Relaxed surfaces of CsAu (Fm-3m)

Miller indices refer to the conventional cell with roughly a = 7.1 Å. A slab's termination, or an adsorbate's site, needn't be the most stable one. Unless it was free, the lattice is the bulk crystal's, which may come from another functional.

A (100) slab (4 Au and 4 Cs atoms), relaxed in r2SCAN+rVV10:
8
Lattice="5.0436 0 0 0 5.0436 0 0 0 27.079" pbc="T T F"
Cs 0 0 8.169
Au 2.522 2.522 8.228
Au 0 0 11.734
Cs 2.522 2.522 11.768
Cs 0 0 15.311
Au 2.522 2.522 15.345
Au 0 0 18.851
Cs 2.522 2.522 18.91

A (110) slab (12 Au and 12 Cs atoms), relaxed in r2SCAN+rVV10:
24
Lattice="7.1327 0 0 0 10.0871 0 0 0 31.5107" pbc="T T F"
Cs 0 0 8.21
Au 3.566 0 8.229
Au 0 2.42 10.739
Cs 3.566 2.454 10.712
Cs 3.566 7.633 10.712
Au 0 7.667 10.739
Cs 0 5.044 13.126
Au 3.566 5.044 13.158
Cs 0 0 13.322
Au 3.566 0 13.288
Au 0 2.625 15.755
Cs 3.566 2.582 15.755
Au 0 7.462 15.755
Cs 3.566 7.505 15.755
Cs 0 0 18.189
Au 3.566 0 18.222
Cs 0 5.044 18.385
Au 3.566 5.044 18.352
Au 0 2.42 20.772
Cs 3.566 2.454 20.799
Cs 3.566 7.633 20.799
Au 0 7.667 20.772
Cs 0 0 23.301
Au 3.566 0 23.281

A (210) slab (10 Au and 10 Cs atoms), relaxed in r2SCAN+rVV10:
20
Lattice="7.1327 0 0 -3.5663 7.9746 0 0 0 30.7342" pbc="T T F"
Cs 0 0.16 8.138
Au 3.566 0.132 8.163
Au 0 3.125 9.949
Cs 3.566 3.152 9.888
Cs 0 6.42 11.25
Au 3.566 6.446 11.253
Cs 0 1.549 13.088
Au 3.566 1.549 13.06
Cs 3.566 4.828 14.479
Au 0 4.852 14.46
Cs 0 7.932 16.255
Au 3.566 7.907 16.275
Cs 0 3.236 17.646
Au 3.566 3.235 17.674
Au 0 6.313 19.481
Cs 3.566 6.339 19.485
Cs 3.566 1.632 20.847
Au 0 1.659 20.785
Cs 0 4.625 22.596
Au 3.566 4.653 22.571

A (311) slab (14 Au and 14 Cs atoms), relaxed in r2SCAN+rVV10:
28
Lattice="8.7357 0 0 2.9119 9.6577 0 0 0 31.434" pbc="T T F"
Au 8.957 5.425 8.338
Cs 1.499 2.395 9.249
Cs 3.163 6.833 9.24
Au 5.66 8.971 10.416
Au 4.41 3.85 10.487
Cs 7.26 5.808 11.301
Cs 5.785 0.8 11.408
Au 8.663 2.641 12.431
Au 10.258 7.454 12.421
Cs 2.869 4.376 13.591
Cs 4.331 9.256 13.639
Au 4.393 1.309 14.614
Au 5.841 6.141 14.575
Cs 7.28 3.073 15.717
Cs 8.736 7.902 15.717
Au 10.167 4.837 16.82
Au 8.718 0.005 16.859
Cs 2.955 1.77 17.843
Cs 4.405 6.548 17.795
Au 5.896 3.504 19.003
Au 7.214 8.349 19.013
Cs 8.775 5.346 20.026
Cs 7.3 0.338 20.133
Au 1.413 2.296 20.947
Au 3.076 6.833 21.018
Cs 4.325 3.75 22.185
Cs 5.573 8.971 22.194
Au 5.603 0.721 23.096
